Relaxed structures from a DFT study of Ti on Ir's site at the 1/2⟨110⟩ 60° dislocation in Ir (Fm-3m)

They can include metastable forms and reference structures, such as a clean host or a free molecule. Learned potentials proposed many of the starting structures, and made any amorphous part.

The defect in the dipole's cell (Ir629Ti), relaxed in PBEsol with the first 420 atoms held:
630
Lattice="41.2196 0 -0.6772 1.2199 26.5685 0.7014 0 0 8.1259" pbc="T T T"
Ir 24.336 1.26 -0.314
Ir 35.643 3.057 -0.193
Ir 30.854 3.17 -0.224
Ir 26.027 3.374 -0.24
Ir 32.51 5.323 -0.163
Ir 27.737 5.492 -0.171
Ir 22.82 5.698 -0.175
Ir 40.429 3.069 -0.131
Ir 37.247 5.254 -0.142
Ir 34.148 7.5 -0.118
Ir 38.822 7.468 -0.115
Ir 29.502 7.641 -0.119
Ir 24.94 7.872 -0.109
Ir 20.484 8.04 -0.073
Ir 26.536 10.019 -0.053
Ir 16.011 7.983 0.024
Ir 21.998 10.23 -0.01
Ir 23.564 12.403 0.025
Ir 17.475 10.246 0.074
Ir 19.005 12.484 0.07
Ir 15.953 14.682 0.139
Ir 20.551 14.695 0.09
Ir 22.118 16.889 0.12
Ir 12.946 10.178 0.213
Ir 14.444 12.432 0.158
Ir 11.351 14.57 0.23
Ir 23.715 19.074 0.159
Ir 11.497 7.925 0.259
Ir 9.859 12.287 0.304
Ir 23.893 25.694 0.313
Ir 8.376 9.992 0.387
Ir 5.27 12.09 0.448
Ir 6.76 14.384 0.36
Ir 2.274 7.549 0.544
Ir 6.922 7.704 0.468
Ir 3.773 9.811 0.503
Ir 2.463 0.949 0.604
Ir 3.997 3.19 0.607
Ir 0.762 5.301 0.563
Ir 5.506 5.436 0.586
Ir 7.292 1.122 0.678
Ir 8.803 3.365 0.669
Ir 10.305 5.602 0.677
Ir 12.145 1.304 0.775
Ir 17.028 1.386 0.948
Ir 13.699 3.519 0.879
Ir 21.9 1.357 1.022
Ir 18.641 3.585 1.041
Ir 26.766 1.15 1.052
Ir 33.252 3.097 1.143
Ir 28.447 3.265 1.122
Ir 23.597 3.489 1.104
Ir 15.245 5.711 1.092
Ir 38.034 3.048 1.187
Ir 34.88 5.274 1.2
Ir 39.614 5.263 1.228
Ir 30.131 5.398 1.186
Ir 25.317 5.599 1.183
Ir 20.22 5.746 1.175
Ir 36.484 7.469 1.239
Ir 41.159 7.496 1.235
Ir 31.819 7.558 1.235
Ir 27.206 7.746 1.238
Ir 18.258 8.008 1.315
Ir 22.705 7.995 1.259
Ir 24.265 10.141 1.319
Ir 19.733 10.259 1.379
Ir 25.842 12.299 1.363
Ir 21.284 12.469 1.398
Ir 22.851 14.649 1.43
Ir 5.482 23.209 1.39
Ir 6.988 25.452 1.382
Ir 13.752 7.978 1.495
Ir 15.216 10.219 1.49
Ir 16.726 12.467 1.462
Ir 13.652 14.636 1.533
Ir 18.251 14.704 1.465
Ir 15.171 16.891 1.512
Ir 19.802 16.921 1.481
Ir 12.038 19.034 1.535
Ir 16.707 19.131 1.51
Ir 21.382 19.122 1.511
Ir 8.789 21.141 1.481
Ir 13.537 21.285 1.504
Ir 18.272 21.353 1.531
Ir 10.291 23.387 1.456
Ir 15.081 23.522 1.514
Ir 11.82 25.629 1.454
Ir 12.154 12.372 1.579
Ir 9.054 14.484 1.645
Ir 10.546 16.768 1.584
Ir 7.398 18.868 1.626
Ir 23.007 21.306 1.554
Ir 24.653 23.467 1.613
Ir 19.867 23.557 1.579
Ir 16.652 25.742 1.564
Ir 21.483 25.749 1.647
Ir 9.222 7.81 1.74
Ir 10.664 10.097 1.656
Ir 7.565 12.187 1.735
Ir 5.95 16.577 1.71
Ir 26.309 25.604 1.682
Ir 6.079 9.893 1.807
Ir 4.466 14.286 1.794
Ir 0.049 0.886 1.904
Ir 1.602 3.119 1.934
Ir 3.131 5.362 1.928
Ir 4.603 7.618 1.871
Ir 1.461 9.747 1.895
Ir 2.972 12.011 1.86
Ir 4.875 1.031 1.997
Ir 6.399 3.274 1.99
Ir 7.892 5.521 1.958
Ir 9.719 1.218 2.072
Ir 11.224 3.461 2.081
Ir 14.583 1.353 2.225
Ir 19.468 1.397 2.347
Ir 16.165 3.555 2.34
Ir 12.782 5.647 2.277
Ir 24.336 1.26 2.395
Ir 21.138 3.581 2.435
Ir 35.643 3.057 2.515
Ir 30.854 3.17 2.485
Ir 26.027 3.374 2.469
Ir 32.51 5.323 2.546
Ir 27.737 5.492 2.538
Ir 17.706 5.741 2.507
Ir 22.82 5.698 2.534
Ir 40.429 3.069 2.577
Ir 37.247 5.254 2.567
Ir 34.148 7.5 2.59
Ir 38.822 7.468 2.594
Ir 29.502 7.641 2.589
Ir 24.94 7.872 2.6
Ir 20.484 8.04 2.636
Ir 16.011 7.983 2.732
Ir 26.536 10.019 2.656
Ir 21.998 10.23 2.698
Ir 23.564 12.403 2.733
Ir 4.559 25.355 2.693
Ir 17.475 10.246 2.783
Ir 19.005 12.484 2.778
Ir 15.953 14.682 2.848
Ir 20.551 14.695 2.799
Ir 17.486 16.921 2.847
Ir 22.118 16.889 2.828
Ir 6.395 21.055 2.807
Ir 11.166 21.22 2.848
Ir 7.888 23.301 2.78
Ir 12.688 23.464 2.837
Ir 9.407 25.544 2.772
Ir 12.946 10.178 2.922
Ir 14.444 12.432 2.867
Ir 11.351 14.57 2.938
Ir 12.857 16.839 2.896
Ir 9.711 18.96 2.923
Ir 14.371 19.093 2.871
Ir 19.045 19.142 2.863
Ir 23.715 19.074 2.867
Ir 15.905 21.333 2.87
Ir 20.639 21.343 2.898
Ir 17.475 23.554 2.904
Ir 14.233 25.7 2.857
Ir 11.497 7.925 2.968
Ir 9.859 12.287 3.013
Ir 8.244 16.68 2.993
Ir 22.258 23.529 2.953
Ir 23.893 25.694 3.022
Ir 19.07 25.762 2.969
Ir 8.376 9.992 3.096
Ir 6.76 14.384 3.069
Ir 5.106 18.754 3.079
Ir 6.922 7.704 3.177
Ir 3.773 9.811 3.212
Ir 5.27 12.09 3.156
Ir 2.463 0.949 3.312
Ir 3.997 3.19 3.316
Ir 0.762 5.301 3.272
Ir 5.506 5.436 3.295
Ir 2.274 7.549 3.253
Ir 7.292 1.122 3.386
Ir 8.803 3.365 3.377
Ir 10.305 5.602 3.386
Ir 12.145 1.304 3.484
Ir 13.699 3.519 3.587
Ir 17.028 1.386 3.657
Ir 21.9 1.357 3.731
Ir 18.641 3.585 3.749
Ir 26.766 1.15 3.761
Ir 28.447 3.265 3.831
Ir 23.597 3.489 3.813
Ir 15.245 5.711 3.801
Ir 38.034 3.048 3.895
Ir 33.252 3.097 3.852
Ir 34.88 5.274 3.908
Ir 39.614 5.263 3.937
Ir 30.131 5.398 3.894
Ir 25.317 5.599 3.892
Ir 20.22 5.746 3.883
Ir 36.484 7.469 3.947
Ir 41.159 7.496 3.944
Ir 31.819 7.558 3.943
Ir 27.206 7.746 3.947
Ir 18.258 8.008 4.023
Ir 22.705 7.995 3.968
Ir 24.265 10.141 4.028
Ir 19.733 10.259 4.088
Ir 25.842 12.299 4.071
Ir 21.284 12.469 4.106
Ir 22.851 14.649 4.139
Ir 5.482 23.209 4.098
Ir 6.988 25.452 4.091
Ir 13.752 7.978 4.203
Ir 15.216 10.219 4.199
Ir 16.726 12.467 4.17
Ir 13.652 14.636 4.241
Ir 18.251 14.704 4.174
Ir 15.171 16.891 4.221
Ir 19.802 16.921 4.19
Ir 12.038 19.034 4.244
Ir 16.707 19.132 4.218
Ir 21.382 19.122 4.219
Ir 8.789 21.141 4.19
Ir 13.537 21.285 4.213
Ir 18.272 21.353 4.239
Ir 10.291 23.387 4.164
Ir 15.081 23.522 4.222
Ir 11.82 25.629 4.163
Ir 12.154 12.372 4.288
Ir 10.546 16.768 4.292
Ir 7.398 18.868 4.335
Ir 23.007 21.306 4.263
Ir 24.653 23.467 4.322
Ir 19.867 23.557 4.287
Ir 16.652 25.742 4.273
Ir 9.222 7.81 4.449
Ir 10.664 10.097 4.365
Ir 7.565 12.187 4.444
Ir 9.054 14.484 4.353
Ir 5.95 16.577 4.419
Ir 26.309 25.604 4.39
Ir 21.483 25.749 4.355
Ir 6.079 9.893 4.516
Ir 4.466 14.286 4.503
Ir 0.049 0.886 4.613
Ir 1.602 3.119 4.642
Ir 3.131 5.362 4.637
Ir 4.603 7.618 4.579
Ir 1.461 9.747 4.604
Ir 2.972 12.011 4.569
Ir 4.875 1.031 4.705
Ir 6.399 3.274 4.699
Ir 7.892 5.521 4.667
Ir 9.719 1.218 4.78
Ir 11.224 3.461 4.79
Ir 14.583 1.353 4.933
Ir 16.165 3.555 5.048
Ir 12.782 5.647 4.985
Ir 24.336 1.26 5.103
Ir 19.468 1.397 5.056
Ir 21.138 3.581 5.144
Ir 35.643 3.057 5.224
Ir 30.854 3.17 5.194
Ir 26.027 3.374 5.178
Ir 27.737 5.492 5.246
Ir 17.706 5.741 5.216
Ir 22.82 5.698 5.243
Ir 40.429 3.069 5.286
Ir 32.51 5.323 5.254
Ir 37.247 5.254 5.275
Ir 34.148 7.5 5.299
Ir 38.822 7.468 5.302
Ir 29.502 7.641 5.298
Ir 24.94 7.872 5.308
Ir 20.484 8.04 5.344
Ir 16.011 7.983 5.441
Ir 26.536 10.019 5.365
Ir 21.998 10.23 5.407
Ir 23.564 12.403 5.442
Ir 4.559 25.355 5.402
Ir 17.475 10.246 5.492
Ir 19.005 12.484 5.487
Ir 20.551 14.695 5.508
Ir 22.118 16.889 5.537
Ir 6.395 21.055 5.516
Ir 7.888 23.301 5.489
Ir 12.688 23.464 5.546
Ir 9.407 25.544 5.481
Ir 12.946 10.178 5.63
Ir 14.444 12.432 5.576
Ir 11.351 14.57 5.647
Ir 15.953 14.682 5.556
Ir 12.857 16.839 5.605
Ir 17.486 16.921 5.556
Ir 9.711 18.96 5.631
Ir 14.371 19.093 5.58
Ir 19.045 19.142 5.572
Ir 23.715 19.074 5.576
Ir 11.166 21.22 5.557
Ir 15.905 21.333 5.579
Ir 20.639 21.343 5.607
Ir 17.475 23.554 5.613
Ir 14.233 25.7 5.565
Ir 11.497 7.925 5.676
Ir 9.859 12.287 5.722
Ir 8.244 16.68 5.702
Ir 22.258 23.529 5.662
Ir 23.893 25.694 5.73
Ir 19.07 25.762 5.678
Ir 8.376 9.992 5.804
Ir 6.76 14.384 5.778
Ir 5.106 18.754 5.788
Ir 6.922 7.704 5.885
Ir 3.773 9.811 5.921
Ir 5.27 12.09 5.865
Ir 2.463 0.949 6.021
Ir 3.997 3.19 6.024
Ir 0.762 5.301 5.981
Ir 5.506 5.436 6.003
Ir 2.274 7.549 5.961
Ir 7.292 1.122 6.095
Ir 8.803 3.365 6.086
Ir 10.305 5.602 6.094
Ir 12.145 1.304 6.192
Ir 13.699 3.519 6.296
Ir 17.028 1.386 6.366
Ir 21.9 1.357 6.439
Ir 26.766 1.15 6.47
Ir 28.447 3.265 6.539
Ir 23.597 3.489 6.521
Ir 18.641 3.585 6.458
Ir 15.245 5.711 6.509
Ir 38.034 3.048 6.604
Ir 33.252 3.097 6.561
Ir 34.88 5.274 6.617
Ir 39.614 5.263 6.645
Ir 30.131 5.398 6.603
Ir 25.317 5.599 6.6
Ir 20.22 5.746 6.592
Ir 36.484 7.469 6.656
Ir 41.159 7.496 6.652
Ir 31.819 7.558 6.652
Ir 27.206 7.746 6.655
Ir 18.258 8.008 6.732
Ir 22.705 7.995 6.677
Ir 24.265 10.141 6.737
Ir 19.733 10.259 6.796
Ir 25.842 12.299 6.78
Ir 21.284 12.469 6.815
Ir 22.851 14.649 6.848
Ir 5.482 23.209 6.807
Ir 6.988 25.452 6.799
Ir 13.752 7.978 6.912
Ir 15.216 10.219 6.908
Ir 16.726 12.467 6.879
Ir 18.251 14.704 6.882
Ir 15.171 16.891 6.929
Ir 19.802 16.921 6.899
Ir 16.707 19.132 6.927
Ir 21.382 19.122 6.928
Ir 8.789 21.141 6.899
Ir 13.537 21.285 6.922
Ir 18.272 21.353 6.948
Ir 10.291 23.387 6.873
Ir 15.081 23.522 6.931
Ir 11.82 25.629 6.871
Ir 12.154 12.372 6.997
Ir 13.652 14.636 6.95
Ir 10.546 16.768 7.001
Ir 7.398 18.868 7.043
Ir 12.038 19.034 6.952
Ir 23.007 21.306 6.971
Ir 24.653 23.467 7.03
Ir 19.867 23.557 6.996
Ir 16.652 25.742 6.982
Ir 10.664 10.097 7.074
Ir 9.054 14.484 7.062
Ir 5.95 16.577 7.128
Ir 26.309 25.604 7.099
Ir 21.483 25.749 7.064
Ir 9.222 7.81 7.158
Ir 6.079 9.893 7.224
Ir 7.565 12.187 7.153
Ir 4.466 14.286 7.211
Ir 0.049 0.886 7.322
Ir 3.131 5.362 7.346
Ir 4.603 7.618 7.288
Ir 1.461 9.747 7.313
Ir 2.972 12.011 7.277
Ir 4.875 1.031 7.414
Ir 1.602 3.119 7.351
Ir 6.399 3.274 7.407
Ir 7.892 5.521 7.376
Ir 9.719 1.218 7.489
Ir 11.224 3.461 7.498
Ir 14.583 1.353 7.642
Ir 12.782 5.647 7.694
Ir 19.468 1.397 7.765
Ir 16.165 3.555 7.757
Ir 21.138 3.581 7.852
Ir 17.706 5.741 7.925
Ir 4.559 25.355 8.11
Ir 6.395 21.055 8.225
Ir 7.888 23.301 8.198
Ir 9.407 25.544 8.19
Ir 12.857 16.839 8.313
Ir 17.486 16.921 8.265
Ir 9.711 18.96 8.34
Ir 14.371 19.093 8.289
Ir 19.045 19.142 8.28
Ir 11.166 21.22 8.266
Ir 15.905 21.333 8.287
Ir 20.639 21.343 8.316
Ir 12.688 23.464 8.254
Ir 17.475 23.554 8.321
Ir 14.233 25.7 8.274
Ir 8.244 16.68 8.411
Ir 22.258 23.529 8.371
Ir 19.07 25.762 8.387
Ir 5.106 18.754 8.497
Ir 34.022 0.874 -0.26
Ir 29.194 1.036 -0.292
Ir 38.854 0.858 -0.189
Ir 35.734 9.695 -0.084
Ir 40.365 9.705 -0.111
Ir 31.113 9.807 -0.073
Ir 37.291 11.904 -0.062
Ir 38.815 14.145 -0.053
Ir 40.329 16.387 -0.074
Ir 41.799 18.628 -0.054
Ir 32.693 11.979 -0.035
Ir 28.116 12.178 -0.007
Ir 34.264 14.163 0.002
Ir 29.702 14.344 0.034
Ir 35.806 16.382 0.042
Ir 25.143 14.569 0.064
Ir 31.279 16.5 0.083
Ir 26.723 16.738 0.108
Ir 32.859 18.617 0.137
Ir 37.268 18.609 0.115
Ir 28.332 18.898 0.16
Ir 35.319 20.877 0.191
Ir 30.192 21.039 0.213
Ir 25.384 21.24 0.206
Ir 40.249 20.883 0.266
Ir 36.871 23.042 0.35
Ir 31.916 23.138 0.293
Ir 27.06 23.378 0.269
Ir 28.737 25.494 0.339
Ir 3.66 16.478 0.445
Ir 38.479 25.226 0.43
Ir 33.605 25.272 0.371
Ir 2.169 14.212 0.516
Ir 41.787 23.075 0.469
Ir 0.669 11.954 0.553
Ir 31.611 0.939 1.075
Ir 36.436 0.851 1.121
Ir 33.421 9.736 1.276
Ir 38.051 9.682 1.259
Ir 28.819 9.906 1.289
Ir 34.991 11.932 1.308
Ir 39.588 11.92 1.265
Ir 30.4 12.073 1.333
Ir 36.54 14.135 1.332
Ir 41.099 14.165 1.254
Ir 38.063 16.376 1.338
Ir 3.974 20.984 1.345
Ir 2.136 25.279 1.272
Ir 31.973 14.214 1.374
Ir 27.427 14.464 1.405
Ir 33.55 16.393 1.413
Ir 39.533 18.631 1.398
Ir 29.009 16.627 1.45
Ir 24.425 16.828 1.468
Ti 35.038 18.662 1.481
Ir 30.614 18.777 1.505
Ir 26.033 19 1.513
Ir 32.736 20.91 1.564
Ir 37.784 20.87 1.586
Ir 27.776 21.15 1.564
Ir 29.479 23.266 1.631
Ir 34.383 23.036 1.662
Ir 39.334 23.048 1.742
Ir 36.039 25.225 1.747
Ir 31.167 25.377 1.705
Ir 40.918 25.245 1.849
Ir 1.38 16.411 1.885
Ir 2.834 18.654 1.853
Ir 34.022 0.874 2.448
Ir 29.194 1.036 2.417
Ir 1.482 20.937 2.429
Ir 38.854 0.859 2.521
Ir 35.734 9.695 2.623
Ir 40.365 9.705 2.598
Ir 31.113 9.807 2.636
Ir 37.29 11.904 2.641
Ir 40.328 16.386 2.634
Ir 41.799 18.626 2.648
Ir 32.693 11.977 2.678
Ir 28.116 12.178 2.701
Ir 38.815 14.145 2.656
Ir 34.264 14.164 2.71
Ir 29.703 14.344 2.745
Ir 35.802 16.384 2.724
Ir 3.049 23.115 2.667
Ir 25.143 14.569 2.772
Ir 31.278 16.498 2.788
Ir 26.723 16.738 2.816
Ir 32.851 18.616 2.849
Ir 37.27 18.6 2.786
Ir 28.333 18.898 2.862
Ir 30.195 21.039 2.916
Ir 25.384 21.24 2.915
Ir 35.32 20.887 2.953
Ir 40.251 20.884 2.981
Ir 31.917 23.141 2.991
Ir 27.06 23.377 2.978
Ir 28.737 25.494 3.047
Ir 36.875 23.04 3.052
Ir 38.482 25.228 3.139
Ir 33.606 25.274 3.072
Ir 2.169 14.212 3.224
Ir 3.661 16.477 3.154
Ir 41.788 23.074 3.18
Ir 0.669 11.954 3.261
Ir 36.434 0.849 3.83
Ir 31.612 0.938 3.784
Ir 33.421 9.735 3.984
Ir 38.049 9.687 3.97
Ir 28.818 9.903 3.998
Ir 34.99 11.922 4.016
Ir 39.589 11.919 3.973
Ir 30.399 12.069 4.043
Ir 36.543 14.12 4.045
Ir 41.099 14.164 3.961
Ir 38.064 16.373 4.049
Ir 2.135 25.279 3.982
Ir 31.982 14.233 4.081
Ir 27.427 14.462 4.114
Ir 33.552 16.404 4.119
Ir 39.544 18.625 4.107
Ir 3.975 20.984 4.054
Ir 29.006 16.624 4.159
Ir 24.425 16.828 4.177
Ir 35.061 18.567 4.172
Ir 30.594 18.779 4.222
Ir 26.036 19 4.224
Ir 32.67 20.927 4.272
Ir 37.789 20.866 4.294
Ir 27.778 21.15 4.271
Ir 29.48 23.269 4.339
Ir 34.349 23.055 4.377
Ir 31.169 25.377 4.411
Ir 39.325 23.049 4.451
Ir 36.036 25.223 4.455
Ir 1.38 16.411 4.594
Ir 2.833 18.653 4.563
Ir 40.915 25.243 4.558
Ir 29.194 1.035 5.125
Ir 1.49 20.937 5.138
Ir 34.021 0.876 5.157
Ir 38.851 0.857 5.228
Ir 35.734 9.691 5.332
Ir 40.366 9.705 5.306
Ir 31.114 9.807 5.345
Ir 40.331 16.38 5.341
Ir 37.289 11.913 5.351
Ir 32.692 11.981 5.385
Ir 28.116 12.179 5.41
Ir 38.821 14.141 5.363
Ir 34.262 14.157 5.42
Ir 35.813 16.357 5.449
Ir 41.788 18.63 5.364
Ir 3.051 23.116 5.375
Ir 29.706 14.346 5.453
Ir 25.143 14.57 5.481
Ir 31.281 16.505 5.498
Ir 26.722 16.739 5.525
Ir 37.283 18.602 5.515
Ir 32.848 18.641 5.554
Ir 28.34 18.899 5.575
Ir 35.237 20.861 5.631
Ir 30.194 21.046 5.628
Ir 25.388 21.241 5.623
Ir 40.246 20.89 5.687
Ir 31.906 23.147 5.705
Ir 27.061 23.379 5.687
Ir 36.84 23.024 5.761
Ir 38.469 25.219 5.847
Ir 33.603 25.272 5.784
Ir 28.736 25.495 5.756
Ir 2.169 14.212 5.933
Ir 3.661 16.476 5.862
Ir 41.793 23.074 5.888
Ir 0.669 11.955 5.97
Ir 36.434 0.849 6.538
Ir 31.612 0.939 6.493
Ir 33.421 9.735 6.693
Ir 38.049 9.688 6.675
Ir 28.818 9.904 6.706
Ir 34.99 11.921 6.726
Ir 39.588 11.918 6.683
Ir 36.544 14.117 6.743
Ir 41.099 14.164 6.673
Ir 2.136 25.28 6.69
Ir 30.399 12.068 6.75
Ir 31.981 14.235 6.794
Ir 27.427 14.462 6.822
Ir 33.551 16.407 6.837
Ir 38.068 16.37 6.754
Ir 39.547 18.623 6.804
Ir 3.973 20.984 6.762
Ir 29.006 16.624 6.868
Ir 24.425 16.827 6.886
Ir 35.06 18.567 6.899
Ir 30.597 18.778 6.919
Ir 26.035 18.999 6.929
Ir 32.656 20.923 6.982
Ir 37.791 20.866 7.005
Ir 27.778 21.15 6.982
Ir 29.48 23.269 7.049
Ir 34.344 23.054 7.079
Ir 31.17 25.376 7.124
Ir 39.331 23.049 7.157
Ir 36.033 25.22 7.164
Ir 1.38 16.412 7.302
Ir 2.834 18.653 7.266
Ir 40.917 25.244 7.265
Ir 1.492 20.937 7.849
Ir 3.051 23.116 8.085
